Relaxed surfaces of Mg2TiO4 (Imma)

Miller indices refer to the conventional cell with roughly a = 5.9 Å, b = 6.0 Å, c = 8.4 Å. A slab's termination, or an adsorbate's site, needn't be the most stable one. Unless it was free, the lattice is the bulk crystal's, which may come from another functional.

A (001) slab (12 Mg, 24 O and 6 Ti atoms), relaxed in PBEsol with the first 14 atoms held:
42
Lattice="5.9319 0 0 0 5.9591 0 0 0 26.2793" pbc="T T F"
Mg 2.966 1.49 11.589
O 0 3.066 12.355
O 0 5.873 12.355
Mg 1.483 4.469 12.555
Mg 4.449 4.469 12.555
O 2.966 3.066 12.754
O 2.966 5.873 12.754
Mg 0 1.49 13.52
Ti 2.966 0 14.674
O 1.636 1.49 14.69
O 4.296 1.49 14.69
Ti 2.966 2.98 14.674
O 1.636 4.469 14.658
O 4.296 4.469 14.658
O 2.967 0.002 8.106
O 2.967 2.978 8.106
Mg 1.598 1.49 8.361
Mg 4.335 1.49 8.361
Mg 1.61 4.469 8.401
Mg 4.324 4.469 8.398
O 0.001 0.002 8.461
O 0.001 2.978 8.461
O 1.323 1.49 10.413
O 4.609 1.49 10.412
O 1.282 4.469 10.433
O 4.65 4.469 10.432
Ti 0 2.983 10.467
Ti 0 5.956 10.467
Mg 0 4.469 15.764
O 2.966 0.053 16.599
O 2.966 2.926 16.599
Mg 1.54 1.49 16.807
Mg 4.392 1.49 16.807
O 0 0.1 16.898
O 0 2.879 16.898
Mg 2.966 4.469 17.919
Ti 0 0.006 18.719
Ti 0 2.973 18.719
O 1.233 1.49 18.878
O 4.699 1.49 18.878
O 1.252 4.469 18.93
O 4.68 4.469 18.93

A (110) slab (24 Mg, 48 O and 12 Ti atoms), relaxed in PBEsol:
84
Lattice="8.4082 0 0 0 8.4777 0 0 0 27.3122" pbc="T T F"
Mg 6.625 6.046 8.144
O 8.287 1.808 8.22
O 4.453 6.076 8.185
O 0.107 6.569 8.265
Mg 6.298 2.003 8.412
O 4.373 2.433 8.385
O 2.292 4.361 8.412
Mg 2.143 6.339 8.405
O 6.458 8.301 8.401
O 6.328 4.135 8.536
Ti 8.319 0.017 8.594
Ti 4.092 4.205 8.604
O 1.932 8.392 8.573
Mg 1.072 3.048 9.25
Mg 5.073 7.414 9.54
Ti 2.153 0.045 10.373
O 6.261 2.252 10.447
Ti 6.471 4.137 10.414
O 6.429 6.147 10.372
O 2.116 6.55 10.43
O 2.131 1.941 10.541
Mg 4.208 2.13 10.513
O 4.343 4.208 10.463
Mg 0.108 6.292 10.501
O 0.099 8.426 10.454
O 4.068 0.096 10.649
O 8.361 4.196 10.588
Mg 7.38 1.144 11.602
Mg 3.158 5.374 11.58
O 6.454 4.261 12.471
O 8.37 6.149 12.515
Mg 6.319 6.36 12.507
O 2.211 0.028 12.551
O 4.144 1.929 12.562
Mg 2.082 2.119 12.595
O 4.303 6.573 12.624
Ti 4.099 0.009 12.676
O 0.062 2.311 12.716
O 2.015 4.208 12.717
Ti 8.385 4.222 12.695
O 6.228 8.457 12.713
Mg 5.305 3.081 13.643
Mg 1.049 7.32 13.669
O 0.126 4.218 14.599
Ti 2.255 4.248 14.636
O 6.292 6.55 14.596
O 4.339 8.447 14.595
Ti 6.377 8.46 14.617
O 2.051 2.334 14.688
Mg 4.272 6.357 14.717
O 8.308 0.022 14.842
O 6.393 1.91 14.798
Mg 0.035 2.121 14.805
O 4.143 4.267 14.761
O 2.21 6.168 14.751
Mg 3.197 1.135 15.733
Mg 7.382 5.383 15.711
O 2.286 4.334 16.663
O 6.401 8.435 16.724
Mg 6.246 2.053 16.811
O 4.223 6.18 16.771
Mg 2.147 6.369 16.799
O 2.011 8.447 16.849
O 8.334 1.908 16.94
O 4.238 2.311 16.883
O 6.256 4.187 16.858
Ti 4.201 4.284 16.939
O 0.094 6.49 16.866
Ti 8.291 8.376 16.898
Mg 1.281 3.175 17.772
Mg 5.282 7.287 18.062
O 4.422 4.153 18.739
Ti 6.444 4.256 18.718
Ti 2.262 8.444 18.708
O 0.026 8.374 18.776
O 4.062 0.122 18.9
Mg 4.212 2.1 18.907
O 8.305 4.062 18.912
Mg 0.057 6.241 18.9
O 1.981 6.672 18.927
O 6.247 2.33 19.047
O 1.901 1.837 19.127
O 6.475 6.047 19.092
Mg 8.137 1.807 19.168

A (211) slab (20 Mg, 40 O and 10 Ti atoms), relaxed in PBEsol with the first 25 atoms held:
70
Lattice="5.9701 0 0 2.9249 9.905 0 0 0 27.3401" pbc="T T F"
O 6.015 6.317 11.373
Ti 7.408 7.655 11.881
O 6.088 8.945 12.418
O 2.831 8.994 12.388
O 1.357 4.246 12.537
O 4.505 4.088 12.649
Mg 1.398 2.314 12.859
Mg 4.459 0.453 13.147
Mg 2.936 5.406 13.147
Ti 5.921 5.406 13.147
Mg 4.474 8.498 13.436
O 7.337 6.723 13.646
O 4.515 6.565 13.758
O 3.041 1.817 13.907
O 5.754 1.866 13.877
Ti 4.434 3.156 14.414
O 5.827 4.494 14.922
O 3.114 4.445 14.952
O 7.278 9.652 15.071
O 4.456 9.493 15.183
Mg 7.319 7.719 15.393
Ti 2.947 0.906 15.681
Mg 5.932 0.906 15.681
Mg 4.409 5.859 15.681
Mg 1.5 3.998 15.97
O 8.261 9.173 7.283
O 4.405 3.239 7.488
O 1.596 3.233 7.696
Mg 4.454 1.105 7.761
Mg 4.032 9.597 8.049
Mg 5.989 4.492 8.12
Ti 3.179 4.366 8.231
Mg 7.833 7.669 8.421
O 7.604 5.722 8.479
O 2.688 0.826 8.619
O 4.416 5.701 8.598
O 6.001 1.1 9.002
Ti 1.47 2.298 9.247
O 4.193 8.684 9.823
O 2.941 3.566 9.918
O 6.194 3.597 9.942
O 7.432 8.566 10.147
Mg 4.402 6.765 10.28
Mg 5.877 9.84 10.523
Mg 1.488 4.997 10.593
Ti 5.985 0.064 10.7
Mg 4.592 3.079 10.929
O 4.524 1.14 11.223
O 1.45 1.229 11.158
O 2.774 6.372 11.328
O 4.384 2.228 16.183
O 1.532 2.075 16.278
O 2.988 7.274 16.44
O 5.718 7.302 16.39
Ti 4.32 8.493 16.967
O 2.827 0.03 17.469
O 0.144 0.009 17.558
O 1.519 4.97 17.703
O 4.376 5.154 17.691
Mg 4.577 3.216 17.969
Mg 5.932 6.355 18.127
Mg 1.45 1.369 18.163
Mg 7.382 9.209 18.18
Ti 2.956 6.35 18.53
O 4.342 7.612 18.674
O 7.446 7.429 18.803
O 2.933 2.587 18.856
O 6.216 2.837 19.04
Ti 1.76 3.865 19.187
O 2.633 5.265 20.002
